Relaxed crystal structures

UNCl (P4/nmm), relaxed in r2SCAN:
{"group": "P4/nmm", "origin": 2, "cell": {"a": 3.974, "c": 6.895}, "sites": [["U", "2c", 0.25, 0.25, 0.1649], ["N", "2a", 0.75, 0.25, 0], ["Cl", "2c", 0.25, 0.25, 0.628]]}

UFeCoSi2 (P4/nmm), no spin, relaxed in r2SCAN:
{"group": "P4/nmm", "origin": 2, "cell": {"a": 3.894, "c": 9.299}, "sites": [["U", "2c", 0.25, 0.25, 0.7603], ["Fe", "2a", 0.75, 0.25, 0], ["Co", "2b", 0.75, 0.25, 0.5], ["Si", "2c", 0.25, 0.25, 0.1211], ["Si", "2c", 0.25, 0.25, 0.3759]]}

URuRhZn (P4/nmm), relaxed in r2SCAN:
{"group": "P4/nmm", "origin": 2, "cell": {"a": 4.579, "c": 6.32}, "sites": [["U", "2c", 0.25, 0.25, 0.2502], ["Zn", "2c", 0.25, 0.25, 0.7558], ["Ru", "2a", 0.75, 0.25, 0], ["Rh", "2b", 0.75, 0.25, 0.5]]}

URh2Be2 (P4/nmm), relaxed in r2SCAN:
{"group": "P4/nmm", "origin": 2, "cell": {"a": 4.045, "c": 8.993}, "sites": [["U", "2c", 0.25, 0.25, 0.7567], ["Rh", "2a", 0.75, 0.25, 0], ["Rh", "2c", 0.25, 0.25, 0.3783], ["Be", "2b", 0.75, 0.25, 0.5], ["Be", "2c", 0.25, 0.25, 0.1185]]}

MnUN2 (Pmmn), relaxed in r2SCAN:
{"group": "Pmmn", "origin": 2, "cell": {"a": 3.489, "b": 3.62, "c": 8.932}, "sites": [["Mn", "2a", 0.25, 0.25, 0.0118], ["U", "2b", 0.25, 0.75, 0.355], ["N", "2b", 0.25, 0.75, 0.1069], ["N", "2b", 0.25, 0.75, 0.601]]}

UFeRuSi2 (P4/nmm), relaxed in r2SCAN:
{"group": "P4/nmm", "origin": 2, "cell": {"a": 4.107, "c": 9.486}, "sites": [["U", "2c", 0.25, 0.25, 0.7546], ["Fe", "2a", 0.75, 0.25, 0], ["Ru", "2b", 0.75, 0.25, 0.5], ["Si", "2c", 0.25, 0.25, 0.1183], ["Si", "2c", 0.25, 0.25, 0.3768]]}

UNiRuSi2 (P4/nmm), relaxed in r2SCAN:
{"group": "P4/nmm", "origin": 2, "cell": {"a": 4.11, "c": 9.357}, "sites": [["U", "2c", 0.25, 0.25, 0.7448], ["Ru", "2a", 0.75, 0.25, 0], ["Ni", "2b", 0.75, 0.25, 0.5], ["Si", "2c", 0.25, 0.25, 0.1265], ["Si", "2c", 0.25, 0.25, 0.3851]]}

UCoNiSi2 (P4/nmm), relaxed in r2SCAN:
{"group": "P4/nmm", "origin": 2, "cell": {"a": 3.994, "c": 9.282}, "sites": [["U", "2c", 0.25, 0.25, 0.7438], ["Ni", "2a", 0.75, 0.25, 0], ["Co", "2b", 0.75, 0.25, 0.5], ["Si", "2c", 0.25, 0.25, 0.121], ["Si", "2c", 0.25, 0.25, 0.3798]]}

UNi2Si2 (P4/nmm), relaxed in r2SCAN:
{"group": "P4/nmm", "origin": 2, "cell": {"a": 4.01, "c": 9.218}, "sites": [["U", "2c", 0.25, 0.25, 0.7527], ["Ni", "2a", 0.75, 0.25, 0], ["Ni", "2c", 0.25, 0.25, 0.378], ["Si", "2b", 0.75, 0.25, 0.5], ["Si", "2c", 0.25, 0.25, 0.1295]]}

UCo2BeSi (P4/nmm), relaxed in r2SCAN:
{"group": "P4/nmm", "origin": 2, "cell": {"a": 3.895, "c": 8.946}, "sites": [["U", "2c", 0.25, 0.25, 0.7649], ["Co", "2a", 0.75, 0.25, 0], ["Co", "2b", 0.75, 0.25, 0.5], ["Be", "2c", 0.25, 0.25, 0.1089], ["Si", "2c", 0.25, 0.25, 0.3712]]}

UCo2BeSi (P4/nmm), no spin, relaxed in r2SCAN:
{"group": "P4/nmm", "origin": 2, "cell": {"a": 3.799, "c": 9.079}, "sites": [["U", "2c", 0.25, 0.25, 0.7744], ["Co", "2a", 0.75, 0.25, 0], ["Co", "2b", 0.75, 0.25, 0.5], ["Be", "2c", 0.25, 0.25, 0.1148], ["Si", "2c", 0.25, 0.25, 0.3672]]}

UFeNiSi2 (P4/nmm), relaxed in r2SCAN:
{"group": "P4/nmm", "origin": 2, "cell": {"a": 3.98, "c": 9.29}, "sites": [["U", "2c", 0.25, 0.25, 0.7591], ["Fe", "2a", 0.75, 0.25, 0], ["Ni", "2b", 0.75, 0.25, 0.5], ["Si", "2c", 0.25, 0.25, 0.1181], ["Si", "2c", 0.25, 0.25, 0.3789]]}
